Relaxed crystal structures

LiNbO3 (R3c), relaxed in r2SCANh:
{"group": "R3c", "cell": {"a": 5.124, "c": 13.841}, "sites": [["Li", "6a", 0, 0, 0.28], ["Nb", "6a", 0, 0, -0.0018], ["O", "18b", 0.0455, 0.3436, 0.0613]]}

Ca2YNbO6 (P21/c), relaxed in r2SCANh:
{"group": "P2_1/n", "cell": {"a": 5.574, "b": 5.802, "c": 8.035, "beta": 90.12}, "sites": [["Ca", "4e", 0.985, 0.0544, 0.2465], ["Y", "2c", 0, 0.5, 0], ["Nb", "2b", 0.5, 0, 0], ["O", "4e", 0.113, 0.4514, 0.2669], ["O", "4e", 0.6786, 0.2849, 0.0661], ["O", "4e", 0.2112, 0.1835, 0.9454]]}

Mg2ScNbO6 (R3), relaxed in r2SCANh:
{"group": "R3", "cell": {"a": 5.189, "c": 14.01}, "sites": [["Nb", "3a", 0, 0, 0], ["Sc", "3a", 0, 0, 0.5042], ["Mg", "3a", 0, 0, 0.2894], ["Mg", "3a", 0, 0, 0.7926], ["O", "9b", 0.0325, 0.3444, 0.0622], ["O", "9b", 0.6298, 0.9595, 0.5663]]}

Ca2YNbO6 (R3), relaxed in r2SCANh:
{"group": "R3", "cell": {"a": 5.667, "c": 14.452}, "sites": [["Nb", "3a", 0, 0, 0], ["Y", "3a", 0, 0, 0.5051], ["Ca", "3a", 0, 0, 0.2797], ["Ca", "3a", 0, 0, 0.78], ["O", "9b", 0.0627, 0.3254, 0.0662], ["O", "9b", 0.6265, 0.9221, 0.5746]]}

Ca2LuNbO6 (R3), relaxed in r2SCANh:
{"group": "R3", "cell": {"a": 5.634, "c": 14.288}, "sites": [["Nb", "3a", 0, 0, 0], ["Lu", "3a", 0, 0, 0.5038], ["Ca", "3a", 0, 0, 0.2768], ["Ca", "3a", 0, 0, 0.7777], ["O", "9b", 0.0683, 0.3279, 0.0676], ["O", "9b", 0.6325, 0.919, 0.5746]]}

NaY2NbO6 (R3), relaxed in r2SCANh:
{"group": "R3", "cell": {"a": 5.687, "c": 14.196}, "sites": [["Nb", "3a", 0, 0, 0], ["Y", "3a", 0, 0, 0.502], ["Na", "3a", 0, 0, 0.2683], ["Y", "3a", 0, 0, 0.7827], ["O", "9b", 0.0369, 0.3149, 0.0695], ["O", "9b", 0.6227, 0.9075, 0.5722]]}

Ca2YNbO6 (R3), relaxed in r2SCANh:
{"group": "R3", "cell": {"a": 5.63, "c": 14.863}, "sites": [["Nb", "3a", 0, 0, 0.15], ["Y", "3a", 0, 0, 0.8592], ["Ca", "3a", 0, 0, 0.3634], ["Ca", "3a", 0, 0, 0.6405], ["O", "9b", 0.2752, -0.0041, 0.241], ["O", "9b", 0.6605, 0.9367, 0.7539]]}

Sr2LaNbO6 (R3), relaxed in r2SCANh:
{"group": "R3", "cell": {"a": 5.934, "c": 15.166}, "sites": [["Nb", "3a", 0, 0, 0.15], ["La", "3a", 0, 0, 0.8691], ["Sr", "3a", 0, 0, 0.3722], ["Sr", "3a", 0, 0, 0.6414], ["O", "9b", 0.2579, 0.9844, 0.2375], ["O", "9b", 0.6475, 0.9148, 0.7538]]}

Mg2NbO3(BO3) (R3), relaxed in r2SCANh:
{"group": "R3", "cell": {"a": 4.858, "c": 14.761}, "sites": [["Nb", "3a", 0, 0, 0.15], ["B", "3a", 0, 0, 0.9247], ["Mg", "3a", 0, 0, 0.3563], ["Mg", "3a", 0, 0, 0.6658], ["O", "9b", 0.3618, 0.0659, 0.2602], ["O", "9b", 0.6672, 0.9854, 0.7557]]}

LiSc2NbO6 (R3), relaxed in r2SCANh:
{"group": "R3", "cell": {"a": 5.26, "c": 14.139}, "sites": [["Nb", "3a", 0, 0, 0.15], ["Sc", "3a", 0, 0, 0.861], ["Li", "3a", 0, 0, 0.3598], ["Sc", "3a", 0, 0, 0.6474], ["O", "9b", 0.2949, -0.0096, 0.2471], ["O", "9b", 0.6783, 0.957, 0.7542]]}

LiAl2NbO6 (R3), relaxed in r2SCANh:
{"group": "R3", "cell": {"a": 4.941, "c": 13.346}, "sites": [["Nb", "3a", 0, 0, 0.15], ["Al", "3a", 0, 0, 0.8541], ["Li", "3a", 0, 0, 0.3636], ["Al", "3a", 0, 0, 0.6475], ["O", "9b", 0.3271, -0.0036, 0.2466], ["O", "9b", 0.6988, 0.9731, 0.7502]]}

NaY2NbO6 (R3), relaxed in r2SCANh:
{"group": "R3", "cell": {"a": 5.588, "c": 14.876}, "sites": [["Nb", "3a", 0, 0, 0.15], ["Y", "3a", 0, 0, 0.8623], ["Na", "3a", 0, 0, 0.3694], ["Y", "3a", 0, 0, 0.6442], ["O", "9b", 0.2745, 0.9773, 0.2398], ["O", "9b", 0.6655, 0.9202, 0.7533]]}

NaSc2NbO6 (R3), relaxed in r2SCANh:
{"group": "R3", "cell": {"a": 5.342, "c": 14.334}, "sites": [["Nb", "3a", 0, 0, 0.15], ["Sc", "3a", 0, 0, 0.857], ["Na", "3a", 0, 0, 0.371], ["Sc", "3a", 0, 0, 0.6439], ["O", "9b", 0.2975, 0.9847, 0.2417], ["O", "9b", 0.6775, 0.9271, 0.7515]]}

KNaNb2O6 (R3), relaxed in r2SCANh:
{"group": "R3", "cell": {"a": 5.394, "c": 16.544}, "sites": [["Nb", "3a", 0, 0, 0.15], ["Nb", "3a", 0, 0, 0.8467], ["K", "3a", 0, 0, 0.3619], ["Na", "3a", 0, 0, 0.6405], ["O", "9b", 0.3274, 0.0519, 0.2319], ["O", "9b", 0.6768, 0.9049, 0.7609]]}

Ca2YNbO6 (R-3), relaxed in r2SCANh:
{"group": "R-3", "cell": {"a": 5.612, "c": 30.055}, "sites": [["Nb", "6c", 0, 0, 0.0741], ["Y", "6c", 0, 0, 0.4267], ["Ca", "6c", 0, 0, 0.1793], ["Ca", "6c", 0, 0, 0.3171], ["O", "18f", 0.7212, 0.0007, 0.1194], ["O", "18f", 0.6718, 0.7265, 0.0431]]}

Ca2YNbO6 (P21), relaxed in r2SCANh:
{"group": "P2_1", "cell": {"a": 5.503, "b": 5.81, "c": 8.095, "beta": 89.55}, "sites": [["Y", "2a", 0.7282, 0.066, -0.0099], ["Ca", "2a", 0.7588, 0.9508, 0.5089], ["Ca", "2a", 0.75, 0.5054, 0.7459], ["Nb", "2a", 0.2378, 0.0004, 0.7483], ["O", "2a", 0.8901, 0.4324, 0.015], ["O", "2a", 0.6378, 0.5684, 0.4716], ["O", "2a", 0.4175, 0.2823, 0.8354], ["O", "2a", 0.0864, 0.7129, 0.6756], ["O", "2a", 0.9326, 0.1598, 0.7172], ["O", "2a", 0.5265, 0.817, 0.8218]]}
